Relaxed structures from a DFT study of an adlayer of TiCp on Al-terminated γ-TiAl(110)

They can include metastable forms and reference structures, such as a clean host or a free molecule. Learned potentials proposed many of the starting structures, and made any amorphous part.

A slab (Al64C5H5Ti49, net moment 0.8 μB), relaxed in rev-vdW-DF2 with the first 64 atoms held:
123
Lattice="13.8647 0 0 -4.3372 13.1689 0 0 0 27.5" pbc="T T F"
Al 5.795 0.823 6
Al 12.727 0.823 6
Al 3.519 2.469 6
Al 10.452 2.469 6
Al 1.244 4.115 6
Al 8.177 4.115 6
Al -1.031 5.761 6
Al 5.901 5.761 6
Al 3.626 7.407 6
Al 10.559 7.407 6
Al 1.351 9.054 6
Al 8.283 9.054 6
Al -0.924 10.7 6
Al 6.008 10.7 6
Al -3.2 12.346 6
Al 3.733 12.346 6
Ti 3.466 0 7.404
Ti 10.399 0 7.404
Ti 1.191 1.646 7.404
Ti 8.123 1.646 7.404
Ti -1.084 3.292 7.404
Ti 5.848 3.292 7.404
Ti 3.573 4.938 7.404
Ti 10.505 4.938 7.404
Ti 1.298 6.584 7.404
Ti 8.23 6.584 7.404
Ti -0.978 8.23 7.404
Ti 5.955 8.23 7.404
Ti -3.253 9.877 7.404
Ti 3.679 9.877 7.404
Ti 1.404 11.523 7.404
Ti 8.337 11.523 7.404
Al 5.795 0.823 8.808
Al 12.727 0.823 8.808
Al 3.519 2.469 8.808
Al 10.452 2.469 8.808
Al 1.244 4.115 8.808
Al 8.177 4.115 8.808
Al -1.031 5.761 8.808
Al 5.901 5.761 8.808
Al 3.626 7.407 8.808
Al 10.559 7.407 8.808
Al 1.351 9.054 8.808
Al 8.283 9.054 8.808
Al -0.924 10.7 8.808
Al 6.008 10.7 8.808
Al -3.2 12.346 8.808
Al 3.733 12.346 8.808
Ti 3.466 0 10.212
Ti 10.399 0 10.212
Ti 1.191 1.646 10.212
Ti 8.123 1.646 10.212
Ti -1.084 3.292 10.212
Ti 5.848 3.292 10.212
Ti 3.573 4.938 10.212
Ti 10.505 4.938 10.212
Ti 1.298 6.584 10.212
Ti 8.23 6.584 10.212
Ti -0.978 8.23 10.212
Ti 5.955 8.23 10.212
Ti -3.253 9.877 10.212
Ti 3.679 9.877 10.212
Ti 1.404 11.523 10.212
Ti 8.337 11.523 10.212
Al 5.812 0.836 11.636
Al 12.74 0.817 11.635
Al 3.526 2.49 11.636
Al 10.464 2.466 11.63
Al 1.254 4.105 11.635
Al 8.192 4.12 11.62
Al -1.025 5.751 11.629
Al 5.902 5.777 11.62
Al 3.62 7.418 11.629
Al 10.558 7.391 11.62
Al 8.268 9.048 11.62
Al 1.341 9.064 11.634
Al -0.931 10.68 11.636
Al 5.996 10.702 11.629
Al -3.217 12.333 11.636
Al 3.72 12.352 11.634
Ti 3.466 0.001 12.941
Ti 10.398 -0.001 13.043
Ti 8.131 1.666 13.05
Ti 5.897 3.358 13.023
Ti 10.521 4.926 13.045
Ti 3.591 4.954 13.048
Ti 1.298 6.585 13.043
Ti 8.23 6.584 13.035
Ti -0.995 8.216 13.049
Ti 5.939 8.241 13.045
Ti 10.563 9.808 13.022
Ti 8.327 11.501 13.048
Ti 1.224 1.622 13.095
Ti -1.06 3.274 13.053
Ti 3.655 9.894 13.051
Ti 1.371 11.547 13.092
Al 12.727 0.798 14.365
Al 5.828 0.887 14.398
Al 3.572 2.525 14.396
Al 10.467 2.463 14.364
Al 1.267 4.122 14.365
Al 8.197 4.129 14.367
Al -1.021 5.748 14.364
Al 5.909 5.785 14.367
Al 3.617 7.42 14.364
Al 10.552 7.383 14.367
Al 1.329 9.048 14.364
Al 8.263 9.039 14.367
Al -0.976 10.647 14.396
Al 5.992 10.704 14.363
Al -3.237 12.277 14.393
Al 3.731 12.368 14.365
Ti 3.456 0.005 15.574
C 4.629 0.122 17.591
H 5.712 0.208 17.63
C 2.388 0.654 17.604
H 1.46 1.219 17.578
C 3.698 1.204 17.594
H 3.948 2.262 17.622
H -0.037 11.071 17.629
H -2.664 11.701 17.635
C -0.452 12.075 17.601
C -1.838 12.408 17.61

A slab (Al64C5H5Ti49, net moment 0.8 μB), relaxed in rev-vdW-DF2 with the first 64 atoms held:
123
Lattice="13.8647 0 0 -4.3372 13.1689 0 0 0 27.5" pbc="T T F"
Al 5.795 0.823 6
Al 12.727 0.823 6
Al 3.519 2.469 6
Al 10.452 2.469 6
Al 1.244 4.115 6
Al 8.177 4.115 6
Al -1.031 5.761 6
Al 5.901 5.761 6
Al 3.626 7.407 6
Al 10.559 7.407 6
Al 1.351 9.054 6
Al 8.283 9.054 6
Al -0.924 10.7 6
Al 6.008 10.7 6
Al -3.2 12.346 6
Al 3.733 12.346 6
Ti 3.466 0 7.404
Ti 10.399 0 7.404
Ti 1.191 1.646 7.404
Ti 8.123 1.646 7.404
Ti -1.084 3.292 7.404
Ti 5.848 3.292 7.404
Ti 3.573 4.938 7.404
Ti 10.505 4.938 7.404
Ti 1.298 6.584 7.404
Ti 8.23 6.584 7.404
Ti -0.978 8.23 7.404
Ti 5.955 8.23 7.404
Ti -3.253 9.877 7.404
Ti 3.679 9.877 7.404
Ti 1.404 11.523 7.404
Ti 8.337 11.523 7.404
Al 5.795 0.823 8.808
Al 12.727 0.823 8.808
Al 3.519 2.469 8.808
Al 10.452 2.469 8.808
Al 1.244 4.115 8.808
Al 8.177 4.115 8.808
Al -1.031 5.761 8.808
Al 5.901 5.761 8.808
Al 3.626 7.407 8.808
Al 10.559 7.407 8.808
Al 1.351 9.054 8.808
Al 8.283 9.054 8.808
Al -0.924 10.7 8.808
Al 6.008 10.7 8.808
Al -3.2 12.346 8.808
Al 3.733 12.346 8.808
Ti 3.466 0 10.212
Ti 10.399 0 10.212
Ti 1.191 1.646 10.212
Ti 8.123 1.646 10.212
Ti -1.084 3.292 10.212
Ti 5.848 3.292 10.212
Ti 3.573 4.938 10.212
Ti 10.505 4.938 10.212
Ti 1.298 6.584 10.212
Ti 8.23 6.584 10.212
Ti -0.978 8.23 10.212
Ti 5.955 8.23 10.212
Ti -3.253 9.877 10.212
Ti 3.679 9.877 10.212
Ti 1.404 11.523 10.212
Ti 8.337 11.523 10.212
Al 5.811 0.836 11.637
Al 12.739 0.817 11.635
Al 3.526 2.489 11.636
Al 10.464 2.467 11.629
Al 1.254 4.105 11.635
Al 8.192 4.121 11.62
Al -1.025 5.751 11.629
Al 5.902 5.778 11.62
Al 3.62 7.418 11.629
Al 10.558 7.392 11.62
Al 8.268 9.048 11.62
Al 1.341 9.064 11.635
Al -0.931 10.679 11.636
Al 5.996 10.702 11.629
Al -3.218 12.333 11.635
Al 3.72 12.352 11.634
Ti -0.875 13.165 12.941
Ti 10.397 0 13.043
Ti 8.131 1.668 13.049
Ti 5.898 3.361 13.022
Ti 10.521 4.927 13.045
Ti 3.591 4.954 13.048
Ti 1.298 6.586 13.043
Ti 8.23 6.585 13.035
Ti -0.995 8.217 13.05
Ti 5.939 8.242 13.045
Ti 10.564 9.811 13.023
Ti 8.327 11.502 13.049
Ti 1.224 1.622 13.094
Ti -1.06 3.275 13.053
Ti 3.655 9.895 13.052
Ti 1.37 11.547 13.093
Al 12.727 0.8 14.365
Al 5.828 0.889 14.396
Al 3.572 2.525 14.394
Al 10.467 2.464 14.364
Al 1.267 4.123 14.365
Al 8.197 4.13 14.367
Al -1.021 5.749 14.364
Al 5.909 5.786 14.367
Al 3.616 7.421 14.363
Al 10.551 7.384 14.367
Al 1.329 9.049 14.365
Al 8.263 9.039 14.367
Al -0.976 10.647 14.397
Al 5.992 10.705 14.364
Al -3.237 12.28 14.396
Al 3.731 12.369 14.364
Ti 3.459 0.004 15.574
C 2.608 0.903 17.602
C 4.019 1.062 17.634
H 1.877 1.708 17.584
H -0.658 10.893 17.611
C -0.779 11.973 17.576
H -3.012 12.234 17.589
C -2.021 12.681 17.568
H 1.336 12.719 17.638
C 0.27 12.935 17.615
H 4.556 2.007 17.669

A slab (Al64C5H5Ti49, net moment 0.8 μB), relaxed in rev-vdW-DF2 with the first 64 atoms held:
123
Lattice="13.8647 0 0 -4.3372 13.1689 0 0 0 27.5" pbc="T T F"
Al 5.795 0.823 6
Al 12.727 0.823 6
Al 3.519 2.469 6
Al 10.452 2.469 6
Al 1.244 4.115 6
Al 8.177 4.115 6
Al -1.031 5.761 6
Al 5.901 5.761 6
Al 3.626 7.407 6
Al 10.559 7.407 6
Al 1.351 9.054 6
Al 8.283 9.054 6
Al -0.924 10.7 6
Al 6.008 10.7 6
Al -3.2 12.346 6
Al 3.733 12.346 6
Ti 3.466 0 7.404
Ti 10.399 0 7.404
Ti 1.191 1.646 7.404
Ti 8.123 1.646 7.404
Ti -1.084 3.292 7.404
Ti 5.848 3.292 7.404
Ti 3.573 4.938 7.404
Ti 10.505 4.938 7.404
Ti 1.298 6.584 7.404
Ti 8.23 6.584 7.404
Ti -0.978 8.23 7.404
Ti 5.955 8.23 7.404
Ti -3.253 9.877 7.404
Ti 3.679 9.877 7.404
Ti 1.404 11.523 7.404
Ti 8.337 11.523 7.404
Al 5.795 0.823 8.808
Al 12.727 0.823 8.808
Al 3.519 2.469 8.808
Al 10.452 2.469 8.808
Al 1.244 4.115 8.808
Al 8.177 4.115 8.808
Al -1.031 5.761 8.808
Al 5.901 5.761 8.808
Al 3.626 7.407 8.808
Al 10.559 7.407 8.808
Al 1.351 9.054 8.808
Al 8.283 9.054 8.808
Al -0.924 10.7 8.808
Al 6.008 10.7 8.808
Al -3.2 12.346 8.808
Al 3.733 12.346 8.808
Ti 3.466 0 10.212
Ti 10.399 0 10.212
Ti 1.191 1.646 10.212
Ti 8.123 1.646 10.212
Ti -1.084 3.292 10.212
Ti 5.848 3.292 10.212
Ti 3.573 4.938 10.212
Ti 10.505 4.938 10.212
Ti 1.298 6.584 10.212
Ti 8.23 6.584 10.212
Ti -0.978 8.23 10.212
Ti 5.955 8.23 10.212
Ti -3.253 9.877 10.212
Ti 3.679 9.877 10.212
Ti 1.404 11.523 10.212
Ti 8.337 11.523 10.212
Al 5.811 0.836 11.637
Al 12.74 0.817 11.635
Al 3.526 2.489 11.636
Al 10.464 2.467 11.629
Al 1.254 4.105 11.635
Al 8.192 4.121 11.62
Al -1.024 5.751 11.629
Al 5.902 5.777 11.62
Al 3.62 7.418 11.629
Al 10.559 7.391 11.62
Al 8.268 9.048 11.62
Al 1.342 9.063 11.634
Al -0.931 10.679 11.635
Al 5.996 10.702 11.629
Al -3.217 12.333 11.635
Al 3.72 12.352 11.634
Ti -0.872 13.167 12.941
Ti 10.398 0 13.043
Ti 8.131 1.667 13.049
Ti 5.898 3.359 13.023
Ti 10.522 4.927 13.045
Ti 3.591 4.953 13.048
Ti 1.298 6.585 13.043
Ti 8.231 6.585 13.035
Ti -0.994 8.216 13.049
Ti 5.94 8.242 13.045
Ti 10.564 9.809 13.022
Ti 8.327 11.501 13.048
Ti 1.224 1.621 13.095
Ti -1.06 3.274 13.053
Ti 3.656 9.894 13.051
Ti 1.371 11.546 13.092
Al 12.728 0.799 14.365
Al 5.828 0.887 14.397
Al 3.573 2.524 14.396
Al 10.467 2.463 14.364
Al 1.267 4.122 14.365
Al 8.198 4.13 14.367
Al -1.02 5.748 14.364
Al 5.909 5.785 14.367
Al 3.617 7.42 14.363
Al 10.552 7.383 14.367
Al 1.33 9.047 14.364
Al 8.263 9.039 14.367
Al -0.975 10.646 14.395
Al 5.993 10.705 14.364
Al -3.237 12.277 14.394
Al 3.732 12.368 14.364
Ti 3.458 0.002 15.575
C 2.453 0.73 17.61
C 3.81 1.147 17.62
H 1.585 1.387 17.587
H -0.253 10.97 17.606
H -2.808 11.858 17.604
C -0.568 12.01 17.581
C -1.916 12.48 17.587
C 0.291 13.148 17.601
H 1.377 13.126 17.637
H 4.165 2.174 17.658

A slab (Al64C5H5Ti49, net moment 0.8 μB), relaxed in rev-vdW-DF2 with the first 64 atoms held:
123
Lattice="13.8647 0 0 -4.3372 13.1689 0 0 0 27.5" pbc="T T F"
Al 5.795 0.823 6
Al 12.727 0.823 6
Al 3.519 2.469 6
Al 10.452 2.469 6
Al 1.244 4.115 6
Al 8.177 4.115 6
Al -1.031 5.761 6
Al 5.901 5.761 6
Al 3.626 7.407 6
Al 10.559 7.407 6
Al 1.351 9.054 6
Al 8.283 9.054 6
Al -0.924 10.7 6
Al 6.008 10.7 6
Al -3.2 12.346 6
Al 3.733 12.346 6
Ti 3.466 0 7.404
Ti 10.399 0 7.404
Ti 1.191 1.646 7.404
Ti 8.123 1.646 7.404
Ti -1.084 3.292 7.404
Ti 5.848 3.292 7.404
Ti 3.573 4.938 7.404
Ti 10.505 4.938 7.404
Ti 1.298 6.584 7.404
Ti 8.23 6.584 7.404
Ti -0.978 8.23 7.404
Ti 5.955 8.23 7.404
Ti -3.253 9.877 7.404
Ti 3.679 9.877 7.404
Ti 1.404 11.523 7.404
Ti 8.337 11.523 7.404
Al 5.795 0.823 8.808
Al 12.727 0.823 8.808
Al 3.519 2.469 8.808
Al 10.452 2.469 8.808
Al 1.244 4.115 8.808
Al 8.177 4.115 8.808
Al -1.031 5.761 8.808
Al 5.901 5.761 8.808
Al 3.626 7.407 8.808
Al 10.559 7.407 8.808
Al 1.351 9.054 8.808
Al 8.283 9.054 8.808
Al -0.924 10.7 8.808
Al 6.008 10.7 8.808
Al -3.2 12.346 8.808
Al 3.733 12.346 8.808
Ti 3.466 0 10.212
Ti 10.399 0 10.212
Ti 1.191 1.646 10.212
Ti 8.123 1.646 10.212
Ti -1.084 3.292 10.212
Ti 5.848 3.292 10.212
Ti 3.573 4.938 10.212
Ti 10.505 4.938 10.212
Ti 1.298 6.584 10.212
Ti 8.23 6.584 10.212
Ti -0.978 8.23 10.212
Ti 5.955 8.23 10.212
Ti -3.253 9.877 10.212
Ti 3.679 9.877 10.212
Ti 1.404 11.523 10.212
Ti 8.337 11.523 10.212
Al 5.805 0.813 11.635
Al 12.743 0.828 11.62
Al 3.526 2.459 11.63
Al 10.453 2.485 11.62
Al 1.244 4.099 11.62
Al 8.171 4.126 11.629
Al -1.046 5.756 11.62
Al 5.892 5.771 11.634
Al 3.619 7.387 11.636
Al 10.546 7.41 11.629
Al 1.333 9.041 11.635
Al 8.27 9.06 11.634
Al -0.912 10.694 11.635
Al 6.024 10.713 11.637
Al -3.188 12.343 11.63
Al 3.74 12.366 11.636
Ti 3.676 9.874 12.94
Ti 10.448 0.068 13.023
Ti 1.207 1.635 13.046
Ti 8.142 1.662 13.048
Ti -1.083 3.292 13.035
Ti 5.849 3.293 13.043
Ti 3.556 4.924 13.05
Ti 10.49 4.95 13.045
Ti 1.25 6.518 13.022
Ti -0.987 8.209 13.048
Ti 10.611 9.876 13.043
Ti 8.344 11.544 13.049
Ti 8.206 6.602 13.051
Ti 5.921 8.255 13.092
Ti 1.437 11.498 13.095
Ti -0.846 13.151 13.053
Al 5.818 0.83 14.365
Al 12.748 0.838 14.367
Al 3.53 2.457 14.364
Al 10.46 2.494 14.367
Al 1.237 4.091 14.367
Al 8.167 4.129 14.363
Al -1.051 5.747 14.367
Al 5.88 5.756 14.365
Al 3.576 7.355 14.397
Al 10.543 7.412 14.364
Al 1.313 8.986 14.394
Al 8.281 9.076 14.365
Al -0.924 10.676 14.365
Al 6.041 10.765 14.397
Al -3.184 12.34 14.364
Al 3.786 12.401 14.394
Ti 3.669 9.881 15.574
H 4.105 7.646 17.619
H 1.629 8.74 17.592
C 3.876 8.708 17.584
C 2.569 9.286 17.576
H 5.904 9.665 17.648
C 4.823 9.773 17.613
C 2.717 10.699 17.599
C 4.103 11.002 17.624
H 1.907 11.424 17.57
H 4.54 11.997 17.659

A slab (Al64C5H5Ti49, net moment 0.8 μB), relaxed in rev-vdW-DF2 with the first 64 atoms held:
123
Lattice="13.8647 0 0 -4.3372 13.1689 0 0 0 27.5" pbc="T T F"
Al 5.795 0.823 6
Al 12.727 0.823 6
Al 3.519 2.469 6
Al 10.452 2.469 6
Al 1.244 4.115 6
Al 8.177 4.115 6
Al -1.031 5.761 6
Al 5.901 5.761 6
Al 3.626 7.407 6
Al 10.559 7.407 6
Al 1.351 9.054 6
Al 8.283 9.054 6
Al -0.924 10.7 6
Al 6.008 10.7 6
Al -3.2 12.346 6
Al 3.733 12.346 6
Ti 3.466 0 7.404
Ti 10.399 0 7.404
Ti 1.191 1.646 7.404
Ti 8.123 1.646 7.404
Ti -1.084 3.292 7.404
Ti 5.848 3.292 7.404
Ti 3.573 4.938 7.404
Ti 10.505 4.938 7.404
Ti 1.298 6.584 7.404
Ti 8.23 6.584 7.404
Ti -0.978 8.23 7.404
Ti 5.955 8.23 7.404
Ti -3.253 9.877 7.404
Ti 3.679 9.877 7.404
Ti 1.404 11.523 7.404
Ti 8.337 11.523 7.404
Al 5.795 0.823 8.808
Al 12.727 0.823 8.808
Al 3.519 2.469 8.808
Al 10.452 2.469 8.808
Al 1.244 4.115 8.808
Al 8.177 4.115 8.808
Al -1.031 5.761 8.808
Al 5.901 5.761 8.808
Al 3.626 7.407 8.808
Al 10.559 7.407 8.808
Al 1.351 9.054 8.808
Al 8.283 9.054 8.808
Al -0.924 10.7 8.808
Al 6.008 10.7 8.808
Al -3.2 12.346 8.808
Al 3.733 12.346 8.808
Ti 3.466 0 10.212
Ti 10.399 0 10.212
Ti 1.191 1.646 10.212
Ti 8.123 1.646 10.212
Ti -1.084 3.292 10.212
Ti 5.848 3.292 10.212
Ti 3.573 4.938 10.212
Ti 10.505 4.938 10.212
Ti 1.298 6.584 10.212
Ti 8.23 6.584 10.212
Ti -0.978 8.23 10.212
Ti 5.955 8.23 10.212
Ti -3.253 9.877 10.212
Ti 3.679 9.877 10.212
Ti 1.404 11.523 10.212
Ti 8.337 11.523 10.212
Al 5.808 0.817 11.634
Al 12.745 0.836 11.636
Al 3.532 2.467 11.629
Al 10.459 2.489 11.636
Al 1.26 4.121 11.62
Al 8.187 4.105 11.634
Al -1.031 5.778 11.62
Al 5.908 5.751 11.629
Al 3.626 7.392 11.62
Al 10.552 7.418 11.629
Al 1.336 9.048 11.62
Al 8.274 9.063 11.635
Al -0.936 10.702 11.63
Al 6.002 10.679 11.636
Al 3.716 12.333 11.636
Al -3.212 12.352 11.635
Ti 6.061 13.167 12.941
Ti 3.468 0 13.043
Ti 1.201 1.668 13.048
Ti -1.035 3.36 13.022
Ti 3.589 4.927 13.045
Ti 10.523 4.952 13.049
Ti 1.298 6.585 13.035
Ti 8.23 6.583 13.043
Ti -0.993 8.242 13.045
Ti 5.937 8.215 13.048
Ti 3.632 9.81 13.023
Ti 1.397 11.502 13.05
Ti 8.158 1.622 13.092
Ti 5.873 3.275 13.051
Ti 10.588 9.894 13.053
Ti 8.304 11.547 13.095
Al 5.797 0.801 14.365
Al 12.765 0.891 14.393
Al 3.536 2.464 14.363
Al 10.504 2.522 14.396
Al 1.265 4.13 14.367
Al 8.199 4.121 14.364
Al 5.911 5.748 14.364
Al -1.023 5.786 14.367
Al 3.619 7.383 14.367
Al 10.549 7.42 14.364
Al 1.331 9.039 14.367
Al 8.261 9.047 14.365
Al 5.956 10.644 14.396
Al -0.939 10.705 14.364
Al 3.7 12.281 14.398
Al -3.199 12.37 14.365
Ti 6.072 13.163 15.574
C 11.351 0.774 17.613
C 9.959 1.079 17.605
H 12.162 1.498 17.639
H 9.523 2.074 17.635
H 5.627 10.891 17.614
C 5.856 11.954 17.588
H 8.094 11.984 17.573
C 7.154 12.531 17.601
H 3.822 12.909 17.631
C 4.903 13.017 17.591

A slab (Al64C10H10Ti50), relaxed in rev-vdW-DF2 with the first 64 atoms held:
134
Lattice="13.8647 0 0 -4.3372 13.1689 0 0 0 27.5" pbc="T T F"
Al 5.795 0.823 6
Al 12.727 0.823 6
Al 3.519 2.469 6
Al 10.452 2.469 6
Al 1.244 4.115 6
Al 8.177 4.115 6
Al -1.031 5.761 6
Al 5.901 5.761 6
Al 3.626 7.407 6
Al 10.559 7.407 6
Al 1.351 9.054 6
Al 8.283 9.054 6
Al -0.924 10.7 6
Al 6.008 10.7 6
Al -3.2 12.346 6
Al 3.733 12.346 6
Ti 3.466 0 7.404
Ti 10.399 0 7.404
Ti 1.191 1.646 7.404
Ti 8.123 1.646 7.404
Ti -1.084 3.292 7.404
Ti 5.848 3.292 7.404
Ti 3.573 4.938 7.404
Ti 10.505 4.938 7.404
Ti 1.298 6.584 7.404
Ti 8.23 6.584 7.404
Ti -0.978 8.23 7.404
Ti 5.955 8.23 7.404
Ti -3.253 9.877 7.404
Ti 3.679 9.877 7.404
Ti 1.404 11.523 7.404
Ti 8.337 11.523 7.404
Al 5.795 0.823 8.808
Al 12.727 0.823 8.808
Al 3.519 2.469 8.808
Al 10.452 2.469 8.808
Al 1.244 4.115 8.808
Al 8.177 4.115 8.808
Al -1.031 5.761 8.808
Al 5.901 5.761 8.808
Al 3.626 7.407 8.808
Al 10.559 7.407 8.808
Al 1.351 9.054 8.808
Al 8.283 9.054 8.808
Al -0.924 10.7 8.808
Al 6.008 10.7 8.808
Al -3.2 12.346 8.808
Al 3.733 12.346 8.808
Ti 3.466 0 10.212
Ti 10.399 0 10.212
Ti 1.191 1.646 10.212
Ti 8.123 1.646 10.212
Ti -1.084 3.292 10.212
Ti 5.848 3.292 10.212
Ti 3.573 4.938 10.212
Ti 10.505 4.938 10.212
Ti 1.298 6.584 10.212
Ti 8.23 6.584 10.212
Ti -0.978 8.23 10.212
Ti 5.955 8.23 10.212
Ti -3.253 9.877 10.212
Ti 3.679 9.877 10.212
Ti 1.404 11.523 10.212
Ti 8.337 11.523 10.212
Al 5.781 0.833 11.613
Al 12.726 0.822 11.632
Al 10.454 2.435 11.617
Al 3.504 2.479 11.626
Al 1.222 4.128 11.638
Al 8.143 4.105 11.608
Al 5.899 5.76 11.633
Al 3.628 7.409 11.633
Al 8.305 9.04 11.638
Al 1.385 9.064 11.608
Al -0.926 10.734 11.617
Al 6.024 10.69 11.626
Al -3.198 12.347 11.632
Al 3.746 12.336 11.613
Al -1.034 5.761 11.655
Al 10.562 7.407 11.654
Ti 3.466 0.02 13.048
Ti 8.094 1.605 13
Ti 1.172 1.663 13.044
Ti 5.826 3.287 13.046
Ti 10.433 4.849 12.965
Ti 3.544 4.948 13.045
Ti 5.984 8.221 13.045
Ti -0.906 8.32 12.965
Ti 3.702 9.882 13.046
Ti 8.356 11.506 13.043
Ti 1.434 11.564 13
Ti 6.062 13.149 13.048
Ti 12.734 3.3 13.096
Ti 8.248 6.545 13.087
Ti 1.279 6.623 13.087
Ti -3.206 9.869 13.096
Al 5.791 0.828 14.36
Al 12.723 0.803 14.359
Al 10.416 2.398 14.384
Al 3.499 2.482 14.362
Al 1.223 4.125 14.361
Al 8.117 4.053 14.364
Al 5.883 5.749 14.354
Al 3.645 7.42 14.354
Al 8.305 9.044 14.361
Al 1.41 9.117 14.364
Al 6.029 10.686 14.362
Al -0.889 10.771 14.385
Al 3.737 12.341 14.36
Al -3.195 12.365 14.359
Al -1.034 5.755 14.456
Al 10.561 7.413 14.455
Ti 10.45 4.928 15.621
Ti -0.924 8.24 15.621
H 8.003 3.375 16.94
H 1.521 9.797 16.943
C 8.898 3.954 17.165
C 0.629 9.213 17.167
H 1.412 7.122 17.341
H 10.47 2.357 17.351
C 10.201 3.409 17.397
H 8.123 6.048 17.352
C -0.676 9.751 17.404
H -0.95 10.803 17.363
C 8.947 5.345 17.459
C 0.586 7.82 17.453
C 11.045 4.474 17.826
C -1.514 8.681 17.829
C 10.262 5.666 17.864
C -0.727 7.492 17.859
H 12.094 4.377 18.095
H -1.061 6.5 18.143
H -2.564 8.772 18.099
H 10.601 6.654 18.154

A slab (Al64C10H10Ti50, net moment 1.4 μB), relaxed in rev-vdW-DF2 with the first 64 atoms held:
134
Lattice="13.8647 0 0 -4.3372 13.1689 0 0 0 27.5" pbc="T T F"
Al 5.795 0.823 6
Al 12.727 0.823 6
Al 3.519 2.469 6
Al 10.452 2.469 6
Al 1.244 4.115 6
Al 8.177 4.115 6
Al -1.031 5.761 6
Al 5.901 5.761 6
Al 3.626 7.407 6
Al 10.559 7.407 6
Al 1.351 9.054 6
Al 8.283 9.054 6
Al -0.924 10.7 6
Al 6.008 10.7 6
Al -3.2 12.346 6
Al 3.733 12.346 6
Ti 3.466 0 7.404
Ti 10.399 0 7.404
Ti 1.191 1.646 7.404
Ti 8.123 1.646 7.404
Ti -1.084 3.292 7.404
Ti 5.848 3.292 7.404
Ti 3.573 4.938 7.404
Ti 10.505 4.938 7.404
Ti 1.298 6.584 7.404
Ti 8.23 6.584 7.404
Ti -0.978 8.23 7.404
Ti 5.955 8.23 7.404
Ti -3.253 9.877 7.404
Ti 3.679 9.877 7.404
Ti 1.404 11.523 7.404
Ti 8.337 11.523 7.404
Al 5.795 0.823 8.808
Al 12.727 0.823 8.808
Al 3.519 2.469 8.808
Al 10.452 2.469 8.808
Al 1.244 4.115 8.808
Al 8.177 4.115 8.808
Al -1.031 5.761 8.808
Al 5.901 5.761 8.808
Al 3.626 7.407 8.808
Al 10.559 7.407 8.808
Al 1.351 9.054 8.808
Al 8.283 9.054 8.808
Al -0.924 10.7 8.808
Al 6.008 10.7 8.808
Al -3.2 12.346 8.808
Al 3.733 12.346 8.808
Ti 3.466 0 10.212
Ti 10.399 0 10.212
Ti 1.191 1.646 10.212
Ti 8.123 1.646 10.212
Ti -1.084 3.292 10.212
Ti 5.848 3.292 10.212
Ti 3.573 4.938 10.212
Ti 10.505 4.938 10.212
Ti 1.298 6.584 10.212
Ti 8.23 6.584 10.212
Ti -0.978 8.23 10.212
Ti 5.955 8.23 10.212
Ti -3.253 9.877 10.212
Ti 3.679 9.877 10.212
Ti 1.404 11.523 10.212
Ti 8.337 11.523 10.212
Al 5.819 0.819 11.624
Al 12.752 0.819 11.623
Al 3.525 2.475 11.619
Al 10.458 2.475 11.618
Al 1.236 4.11 11.619
Al 8.169 4.11 11.618
Al -1.056 5.766 11.625
Al 5.875 5.766 11.625
Al 3.607 7.39 11.635
Al 10.54 7.39 11.635
Al 1.321 9.046 11.64
Al 8.254 9.046 11.64
Al -0.895 10.707 11.639
Al 6.037 10.708 11.638
Al -3.181 12.364 11.635
Al 3.751 12.364 11.635
Ti -3.251 9.88 12.937
Ti 3.68 9.877 12.937
Ti 3.537 0.051 13.025
Ti 10.471 0.053 13.023
Ti 1.223 1.649 13.046
Ti 8.155 1.651 13.045
Ti 5.846 3.292 13.029
Ti 12.778 3.29 13.029
Ti 3.538 4.934 13.045
Ti 10.47 4.933 13.044
Ti 1.224 6.535 13.027
Ti 8.155 6.533 13.025
Ti -1.018 8.236 13.093
Ti 5.914 8.236 13.092
Ti 1.445 11.519 13.089
Ti 8.378 11.519 13.087
Al 5.836 0.843 14.365
Al 12.768 0.841 14.366
Al 3.535 2.481 14.365
Al 10.467 2.481 14.366
Al 1.225 4.103 14.364
Al 8.158 4.104 14.365
Al -1.076 5.741 14.365
Al 5.856 5.743 14.366
Al 3.558 7.359 14.394
Al 10.49 7.357 14.391
Al 1.315 9.013 14.395
Al 8.247 9.013 14.391
Al -0.886 10.745 14.394
Al 6.047 10.747 14.388
Al -3.135 12.392 14.395
Al 3.798 12.395 14.393
Ti -3.249 9.871 15.573
Ti 3.689 9.874 15.573
H 3.158 7.629 17.625
H 9.672 7.769 17.645
H -1.554 8.304 17.608
H 5.663 8.629 17.582
C 3.427 8.682 17.597
C 10.122 8.759 17.619
C -2.353 9.043 17.621
C 4.745 9.212 17.607
H 1.429 9.711 17.628
C 2.513 9.78 17.591
C 9.42 9.998 17.59
H 8.339 10.12 17.605
C -2.185 10.454 17.598
C 4.656 10.628 17.61
C -3.483 11.05 17.578
H -1.239 10.99 17.628
C 3.276 10.984 17.598
H 5.492 11.324 17.633
H 2.878 11.995 17.625
H -3.701 12.114 17.605
